Relaxed crystal structures

ScPtZnGa (F-43m), relaxed in r2SCAN:
{"group": "F-43m", "cell": {"a": 6.34}, "sites": [["Ga", "4a", 0, 0, 0], ["Sc", "4b", 0.5, 0.5, 0.5], ["Pt", "4c", 0.25, 0.25, 0.25], ["Zn", "4d", 0.75, 0.75, 0.75]]}

ScTaP2 (P63/mmc), relaxed in r2SCAN:
{"group": "P6_3/mmc", "cell": {"a": 3.565, "c": 12.382}, "sites": [["Sc", "2a", 0, 0, 0], ["Ta", "2d", "1/3", "2/3", 0.75], ["P", "4f", "1/3", "2/3", 0.1305]]}

Sc2PtZn (Fm-3m), relaxed in PBEsol:
{"group": "Fm-3m", "cell": {"a": 6.546}, "sites": [["Pt", "4a", 0, 0, 0], ["Zn", "4b", 0.5, 0.5, 0.5], ["Sc", "8c", 0.25, 0.25, 0.25]]}

Sc2RuSi (Fm-3m), relaxed in PBEsol:
{"group": "Fm-3m", "cell": {"a": 6.406}, "sites": [["Ru", "4a", 0, 0, 0], ["Si", "4b", 0.5, 0.5, 0.5], ["Sc", "8c", 0.25, 0.25, 0.25]]}

ScMoCN (P63mc), relaxed in r2SCAN:
{"group": "P6_3mc", "cell": {"a": 3.038, "c": 10.65}, "sites": [["Sc", "2a", 0, 0, 0], ["Mo", "2b", "1/3", "2/3", 0.7511], ["N", "2b", "1/3", "2/3", 0.1291], ["C", "2b", "1/3", "2/3", 0.3697]]}

ScMgPtIn (F-43m), relaxed in PBEsol:
{"group": "F-43m", "cell": {"a": 6.589}, "sites": [["In", "4a", 0, 0, 0], ["Sc", "4b", 0.5, 0.5, 0.5], ["Pt", "4c", 0.25, 0.25, 0.25], ["Mg", "4d", 0.75, 0.75, 0.75]]}

ScMgPdAl (F-43m), relaxed in PBEsol:
{"group": "F-43m", "cell": {"a": 6.446}, "sites": [["Al", "4a", 0, 0, 0], ["Sc", "4b", 0.5, 0.5, 0.5], ["Pd", "4c", 0.25, 0.25, 0.25], ["Mg", "4d", 0.75, 0.75, 0.75]]}

ScRhZnSn (F-43m), relaxed in r2SCAN:
{"group": "F-43m", "cell": {"a": 6.478}, "sites": [["Sn", "4a", 0, 0, 0], ["Sc", "4b", 0.5, 0.5, 0.5], ["Rh", "4c", 0.25, 0.25, 0.25], ["Zn", "4d", 0.75, 0.75, 0.75]]}

ScZrRhZn (F-43m), relaxed in PBEsol:
{"group": "F-43m", "cell": {"a": 6.523}, "sites": [["Rh", "4a", 0, 0, 0], ["Zn", "4b", 0.5, 0.5, 0.5], ["Sc", "4c", 0.25, 0.25, 0.25], ["Zr", "4d", 0.75, 0.75, 0.75]]}

ScMgNiIn (F-43m), relaxed in r2SCAN:
{"group": "F-43m", "cell": {"a": 6.512}, "sites": [["In", "4a", 0, 0, 0], ["Sc", "4b", 0.5, 0.5, 0.5], ["Ni", "4c", 0.25, 0.25, 0.25], ["Mg", "4d", 0.75, 0.75, 0.75]]}

Sc2PtAuSb2 (P-4m2), relaxed in r2SCAN:
{"group": "P-4m2", "cell": {"a": 4.549, "c": 6.463}, "sites": [["Pt", "1a", 0, 0, 0], ["Au", "1c", 0.5, 0.5, 0.5], ["Sb", "2g", 0, 0.5, 0.2424], ["Sc", "2g", 0, 0.5, 0.7563]]}
